Relaxed surfaces of Cu3In (Pmmn)

Miller indices refer to the conventional cell with roughly a = 4.3 Å, b = 5.4 Å, c = 4.7 Å. A slab's termination, or an adsorbate's site, needn't be the most stable one. Unless it was free, the lattice is the bulk crystal's, which may come from another functional.

A (001) slab (18 Cu and 6 In atoms), relaxed in r2SCAN:
24
Lattice="4.2955 0 0 0 5.3539 0 0 0 27.3777" pbc="T T F"
In 1.074 1.338 7.246
Cu 1.074 4.015 7.621
Cu 3.222 2.717 8.143
Cu 3.222 5.314 8.143
Cu 1.074 0.029 9.684
Cu 1.074 2.648 9.684
Cu 3.222 1.338 10.307
In 3.222 4.015 10.571
In 1.074 1.338 12.037
Cu 1.074 4.015 12.267
Cu 3.222 2.692 12.953
Cu 3.222 5.338 12.953
Cu 1.074 0.016 14.425
Cu 1.074 2.661 14.425
Cu 3.222 1.338 15.11
In 3.222 4.015 15.341
In 1.074 1.338 16.807
Cu 1.074 4.015 17.07
Cu 3.222 2.706 17.694
Cu 3.222 5.325 17.694
Cu 1.074 0.04 19.235
Cu 1.074 2.637 19.235
Cu 3.222 1.338 19.757
In 3.222 4.015 20.132

A (021) slab (30 Cu and 10 In atoms), relaxed in r2SCAN:
40
Lattice="4.2955 0 0 0 11.0234 0 0 0 24.667" pbc="T T F"
In 3.222 5.628 7.267
Cu 3.222 10.917 7.412
Cu 3.222 2.874 7.507
Cu 3.222 8.351 7.523
In 1.074 1.366 7.671
Cu 1.074 4.096 8.022
Cu 1.074 9.657 8.023
Cu 1.074 7.136 8.09
Cu 3.222 1.49 9.628
Cu 3.222 4.116 9.597
Cu 3.222 7.017 9.687
In 3.222 9.779 9.739
Cu 1.074 2.78 10.254
In 1.074 5.545 10.31
Cu 1.074 0.291 10.414
Cu 1.074 8.266 10.392
Cu 3.222 8.221 11.912
Cu 3.222 0.196 11.978
In 3.222 2.902 11.975
Cu 3.222 5.661 11.992
Cu 1.074 1.415 12.689
Cu 1.074 6.974 12.675
In 1.074 9.733 12.692
Cu 1.074 4.413 12.755
Cu 3.222 1.32 14.253
Cu 3.222 4.369 14.275
In 3.222 7.09 14.357
Cu 3.222 9.855 14.413
In 1.074 2.856 14.928
Cu 1.074 0.121 15.039
Cu 1.074 5.618 14.98
Cu 1.074 8.518 15.07
Cu 3.222 2.978 16.644
Cu 3.222 5.499 16.577
Cu 3.222 8.539 16.645
In 3.222 0.245 16.996
Cu 1.074 4.283 17.144
Cu 1.074 9.761 17.16
Cu 1.074 1.717 17.255
In 1.074 7.007 17.4

A (100) slab (18 Cu and 6 In atoms), relaxed in r2SCAN:
24
Lattice="4.8179 0 0 0 5.3539 0 0 0 25.0787" pbc="T T F"
In 0.699 4.015 6.902
Cu 3.122 2.683 7.239
Cu 3.122 5.348 7.239
Cu 0.915 1.338 7.25
Cu 1.66 2.705 9.299
Cu 3.892 4.015 9.306
Cu 1.66 5.326 9.299
In 4.09 1.338 9.363
Cu 1.027 1.338 11.449
Cu 3.124 2.721 11.462
In 0.7 4.015 11.495
Cu 3.124 5.31 11.462
Cu 1.694 0.044 13.617
In 4.118 1.338 13.584
Cu 1.694 2.633 13.617
Cu 3.791 4.015 13.63
In 0.728 4.015 15.716
Cu 3.158 0.028 15.78
Cu 0.926 1.338 15.773
Cu 3.158 2.649 15.78
Cu 1.696 0.006 17.84
Cu 1.696 2.671 17.84
Cu 3.903 4.015 17.828
In 4.119 1.338 18.176

A (010) slab (36 Cu and 12 In atoms), relaxed in r2SCAN:
48
Lattice="4.2955 0 0 0 9.6359 0 0 0 30.4524" pbc="T T F"
Cu 1.074 7.816 7.566
Cu 3.222 6.536 7.65
In 3.222 9.106 8.2
In 3.222 3.995 8.411
Cu 1.074 0.906 8.58
Cu 1.074 5.611 8.626
Cu 3.222 1.647 9.759
Cu 1.074 3.117 9.834
Cu 1.074 7.861 10.001
Cu 3.222 6.458 10.054
Cu 3.222 8.702 11.148
In 1.074 0.692 11.18
Cu 3.222 3.76 11.155
In 1.074 5.445 11.298
Cu 1.074 3.061 12.524
Cu 1.074 7.941 12.543
Cu 3.222 1.662 12.559
Cu 3.222 6.544 12.621
In 3.222 4.112 13.84
Cu 1.074 0.94 13.876
Cu 1.074 5.817 13.94
In 3.222 8.911 13.884
Cu 3.222 1.673 15.176
Cu 1.074 3.135 15.206
Cu 3.222 6.501 15.246
Cu 1.074 7.963 15.276
Cu 3.222 3.819 16.512
In 1.074 0.725 16.568
In 1.074 5.524 16.612
Cu 3.222 8.696 16.577
Cu 1.074 3.091 17.831
Cu 3.222 1.695 17.909
Cu 3.222 6.575 17.928
Cu 1.074 7.974 17.893
In 3.222 4.19 19.155
Cu 1.074 0.934 19.305
Cu 1.074 5.876 19.298
In 3.222 8.944 19.272
Cu 1.074 3.178 20.398
Cu 3.222 1.775 20.451
Cu 3.222 6.519 20.618
Cu 1.074 7.989 20.693
Cu 3.222 4.025 21.826
Cu 3.222 8.73 21.873
In 1.074 5.641 22.041
In 1.074 0.53 22.253
Cu 1.074 3.1 22.802
Cu 3.222 1.82 22.886

A (001) slab (12 Cu and 4 In atoms), relaxed in r2SCAN:
16
Lattice="4.2955 0 0 0 5.3539 0 0 0 22.5598" pbc="T T F"
In 1.074 1.338 7.222
Cu 1.074 4.015 7.58
Cu 3.222 2.731 8.121
Cu 3.222 5.299 8.121
Cu 1.074 0.023 9.655
Cu 1.074 2.654 9.655
Cu 3.222 1.338 10.262
In 3.222 4.015 10.557
In 1.074 1.338 12.003
Cu 1.074 4.015 12.297
Cu 3.222 2.7 12.905
Cu 3.222 5.331 12.905
Cu 1.074 0.054 14.438
Cu 1.074 2.622 14.438
Cu 3.222 1.338 14.98
In 3.222 4.015 15.338

A (001) slab with F added as an adsorbate (24 Cu, 1 F and 8 In atoms), relaxed in r2SCAN with the first 16 atoms held:
33
Lattice="4.2955 5.3539 0 -4.2955 5.3539 0 0 0 22.5598" pbc="T T F"
In 1.074 1.338 5.972
In 1.074 6.692 5.972
Cu -3.222 4.015 6.33
Cu 1.074 4.015 6.33
Cu -1.074 2.731 6.871
Cu -1.074 5.299 6.871
Cu 3.222 5.299 6.871
Cu -1.074 8.085 6.871
Cu 1.074 2.654 8.405
Cu -3.222 5.377 8.405
Cu 1.074 5.377 8.405
Cu 1.074 8.008 8.405
Cu -1.074 1.338 9.012
Cu -1.074 6.692 9.012
In -1.074 4.015 9.307
In 3.222 4.015 9.307
In -3.199 6.677 10.749
In 1.052 6.677 10.749
Cu 1.072 4.007 10.992
Cu 1.076 9.361 10.992
Cu -1.074 2.687 11.625
Cu 3.222 5.327 11.643
Cu -1.074 5.337 11.739
Cu -1.074 8.065 11.766
Cu 1.05 2.631 13.118
Cu 1.098 7.985 13.118
Cu -3.221 5.353 13.174
Cu 1.073 5.353 13.174
Cu -1.074 1.348 13.711
Cu -1.074 6.62 13.858
In -1.074 3.963 14.132
In 3.222 4.115 14.188
F -1.074 7.806 15.486

A (001) slab with F added as an adsorbate (24 Cu, 1 F and 8 In atoms), relaxed in r2SCAN with the first 16 atoms held:
33
Lattice="4.2955 5.3539 0 -4.2955 5.3539 0 0 0 22.5598" pbc="T T F"
In 1.074 1.338 5.972
In 1.074 6.692 5.972
Cu -3.222 4.015 6.33
Cu 1.074 4.015 6.33
Cu -1.074 2.731 6.871
Cu -1.074 5.299 6.871
Cu 3.222 5.299 6.871
Cu -1.074 8.085 6.871
Cu 1.074 2.654 8.405
Cu -3.222 5.377 8.405
Cu 1.074 5.377 8.405
Cu 1.074 8.008 8.405
Cu -1.074 1.338 9.012
Cu -1.074 6.692 9.012
In -1.074 4.015 9.307
In 3.222 4.015 9.307
In 1.074 1.338 10.764
In 1.074 6.692 10.764
Cu -3.218 4.015 11.003
Cu 1.07 4.015 11.003
Cu -1.074 2.713 11.657
Cu -1.074 5.318 11.657
Cu 3.222 5.296 11.738
Cu -1.074 8.089 11.738
Cu 1.08 2.648 13.171
Cu -3.227 5.383 13.171
Cu 1.08 5.383 13.171
Cu 1.068 8.002 13.171
Cu -1.074 1.364 13.72
Cu -1.074 6.666 13.72
In -1.074 4.015 14.142
In 3.222 4.015 14.278
F 3.222 4.015 16.247
